Relaxed structures: Pa-3 ZnSe2(100) on I-42m Cu2CdSnTe4(001)

1 cell of ZnSe2(100) on 1 of Cu2CdSnTe4(001), with [010] along [100]; the film is strained by −1.1% and −1.1% in the plane and +1.3% along its normal. The learned potential PET-MAD placed the film on the substrate, for up to three pairs of terminations. DFT then relaxed up to 6 Å on each side of the interface, with the rest of the substrate held and the rest of the film rigid, and the same atoms of each slab alone.

The interface (4 Cd, 8 Cu, 32 Se, 4 Sn, 16 Te and 16 Zn atoms), relaxed in r2SCAN+rVV10:
80
Lattice="6.2137 0 0 0 6.2137 0 0 0 61.44" pbc="T T F"
Cu 3.115 0.028 6.638
Te 4.884 1.679 6.631
Te 1.371 4.562 6.632
Cd 3.104 3.095 8.34
Sn 6.209 6.207 8.412
Te 1.55 1.54 10.148
Te 4.655 4.668 10.147
Cu 3.107 0 11.475
Cu 0 3.107 11.475
Te 4.648 1.566 12.809
Te 1.566 4.648 12.809
Cd 0 0 14.562
Sn 3.107 3.107 14.562
Te 1.566 1.566 16.316
Te 4.648 4.648 16.316
Cu 3.107 0 17.65
Cu 0 3.107 17.65
Te 4.673 1.541 18.984
Te 1.541 4.673 18.984
Sn 0 0 20.738
Cd 3.107 3.107 20.738
Te 1.541 1.541 22.491
Te 4.673 4.673 22.491
Cu 3.107 0 23.825
Cu 0 3.107 23.825
Te 4.674 1.551 25.15
Te 1.55 4.648 25.157
Sn 3.12 3.097 26.87
Cd 0.006 6.208 26.957
Te 4.393 4.822 28.63
Te 1.675 1.516 28.66
Cu 0.144 3.41 29.218
Se 5.358 1.502 31.045
Se 0.943 4.636 31.141
Zn 1.412 0.86 32.034
Zn 4.864 3.864 32.039
Se 3.979 0.083 32.438
Se 2.316 3.209 32.472
Se 0.877 0.053 34.37
Se 5.396 3.147 34.391
Zn 4.615 0.699 34.907
Zn 1.64 3.818 34.974
Se 2.264 1.412 35.723
Se 4.01 4.523 35.724
Se 5.364 1.4 37.51
Se 0.907 4.512 37.514
Zn 1.576 0.724 38.205
Zn 4.683 3.832 38.203
Se 4.002 0.056 38.892
Se 2.248 3.15 38.897
Se 0.89 0.056 40.692
Se 5.354 3.152 40.691
Zn 4.678 0.728 41.382
Zn 1.577 3.836 41.386
Se 2.254 1.398 42.075
Se 4.012 4.514 42.074
Se 5.364 1.4 43.872
Se 0.907 4.512 43.875
Zn 1.576 0.724 44.566
Zn 4.683 3.832 44.565
Se 4.002 0.056 45.254
Se 2.248 3.15 45.258
Se 0.89 0.056 47.054
Se 5.354 3.152 47.053
Zn 4.678 0.728 47.743
Zn 1.577 3.836 47.747
Se 2.254 1.398 48.436
Se 4.012 4.514 48.436
Se 5.37 1.412 50.213
Se 0.889 4.516 50.213
Zn 1.502 0.693 51.016
Zn 4.756 3.801 51.015
Se 3.979 0.033 51.523
Se 2.276 3.137 51.526
Se 0.876 0.105 53.52
Se 5.377 3.213 53.522
Zn 4.476 0.761 53.85
Zn 1.78 3.863 53.852
Se 2.255 1.526 54.831
Se 3.998 4.64 54.831

The strained slab of Pa-3 ZnSe2(100) alone (32 Se and 16 Zn atoms), relaxed in r2SCAN+rVV10:
48
Lattice="6.2137 0 0 0 6.2137 0 0 0 38.4" pbc="T T F"
Se 5.324 1.531 7.3
Se 0.916 4.638 7.299
Zn 1.316 0.768 8.309
Zn 4.923 3.874 8.309
Se 3.981 0.091 8.639
Se 2.258 3.198 8.639
Se 0.857 0.038 10.633
Se 5.383 3.145 10.633
Zn 4.593 0.694 11.143
Zn 1.647 3.8 11.143
Se 2.255 1.415 11.949
Se 3.984 4.521 11.95
Se 5.352 1.399 13.738
Se 0.894 4.511 13.741
Zn 1.563 0.724 14.432
Zn 4.67 3.831 14.431
Se 3.989 0.055 15.12
Se 2.235 3.149 15.124
Se 0.877 0.055 16.92
Se 5.341 3.151 16.919
Zn 4.665 0.727 17.609
Zn 1.565 3.835 17.613
Se 2.241 1.397 18.302
Se 4 4.513 18.302
Se 5.352 1.399 20.099
Se 0.894 4.511 20.103
Zn 1.563 0.724 20.794
Zn 4.67 3.831 20.792
Se 3.989 0.055 21.481
Se 2.235 3.149 21.486
Se 0.877 0.055 23.281
Se 5.341 3.151 23.28
Zn 4.665 0.727 23.97
Zn 1.565 3.835 23.974
Se 2.241 1.397 24.663
Se 4 4.513 24.663
Se 5.357 1.411 26.441
Se 0.877 4.516 26.44
Zn 1.489 0.693 27.243
Zn 4.744 3.8 27.242
Se 3.967 0.032 27.751
Se 2.264 3.136 27.753
Se 0.863 0.104 29.748
Se 5.364 3.213 29.75
Zn 4.463 0.76 30.077
Zn 1.767 3.862 30.079
Se 2.242 1.526 31.059
Se 3.985 4.639 31.058
